Relaxed point defects in AsTh3N3 (R-3)

Each is one defect in a periodic cell, named by the atoms that it adds and removes. Nearby atoms may have rearranged, and its site needn't be the most stable one. Unless it was free, the lattice is the bulk crystal's, which may come from another functional.

One N vacancy (As10N29Th30, net moment 1 μB), relaxed in r2SCAN:
69
Lattice="0 -8.0728 -7.2025 10.4869 -6.0546 0 -3.4956 -26.2367 -7.2025" pbc="T T T"
Th 5.945 -34.297 -12.266
Th 2.24 -32.216 -12.217
Th -1.193 -30.362 -12.243
N 4.561 -32.359 -11.701
N 1.163 -30.209 -11.687
N -2.248 -28.288 -11.707
N 5.903 -34.263 -9.893
N 5.816 -30.362 -9.897
N -1.175 -30.345 -9.86
N 2.403 -28.216 -9.899
N -1.223 -26.193 -9.907
N 5.723 -26.193 -9.871
N 2.347 -24.325 -9.873
N -1.104 -22.175 -9.881
N 5.912 -22.114 -9.863
N 2.244 -20.171 -9.851
N -1.172 -18.258 -9.881
N 2.243 -32.289 -9.85
Th 4.728 -28.343 -9.35
Th 1.061 -26.256 -9.355
Th 4.591 -32.304 -9.3
Th 1.214 -30.165 -9.317
Th -2.274 -28.286 -9.311
Th 8.061 -26.273 -9.299
Th -2.31 -24.154 -9.323
Th 4.704 -24.102 -9.322
Th 1.205 -22.294 -9.286
Th 8.229 -22.288 -9.328
Th 4.541 -20.202 -9.304
Th 1.088 -18.246 -9.244
As 6.986 -28.274 -7.181
As 0.014 -24.243 -7.189
As 6.989 -24.208 -7.2
As 3.487 -22.213 -7.182
As 3.485 -18.102 -7.24
As 6.997 -16.152 -7.187
As 0.057 -16.112 -7.247
As -0.001 -12.087 -7.173
As 6.967 -12.094 -7.176
As 3.51 -10.112 -7.193
Th 2.384 -8.078 -5.262
Th 5.773 -22.319 -5.064
Th 2.421 -20.169 -5.088
Th -1.219 -18.093 -5.093
Th 9.288 -16.221 -5.068
Th 9.275 -12.045 -5.093
Th 5.759 -18.066 -5.034
Th 2.294 -16.235 -5.042
Th -1.062 -14.116 -5.031
Th 5.943 -14.096 -5.039
Th 2.257 -12.022 -5.014
Th 5.761 -10.2 -5.042
N 8.144 -22.117 -4.527
N 4.744 -20.21 -4.531
N 1.106 -18.21 -4.525
N 8.079 -18.209 -4.502
N 4.661 -16.019 -4.498
N 1.254 -14.161 -4.491
N 8.236 -14.162 -4.488
N 4.574 -12.143 -4.475
N 8.131 -10.003 -4.522
N 1.216 -9.962 -4.39
N 4.562 -8.135 -4.407
N 1.157 -6.184 -4.424
N 9.253 -12.04 -2.684
N 5.843 -10.161 -2.662
Th 8.208 -9.966 -2.147
Th 4.831 -8.181 -2.074
Th 0.976 -5.951 -2.085
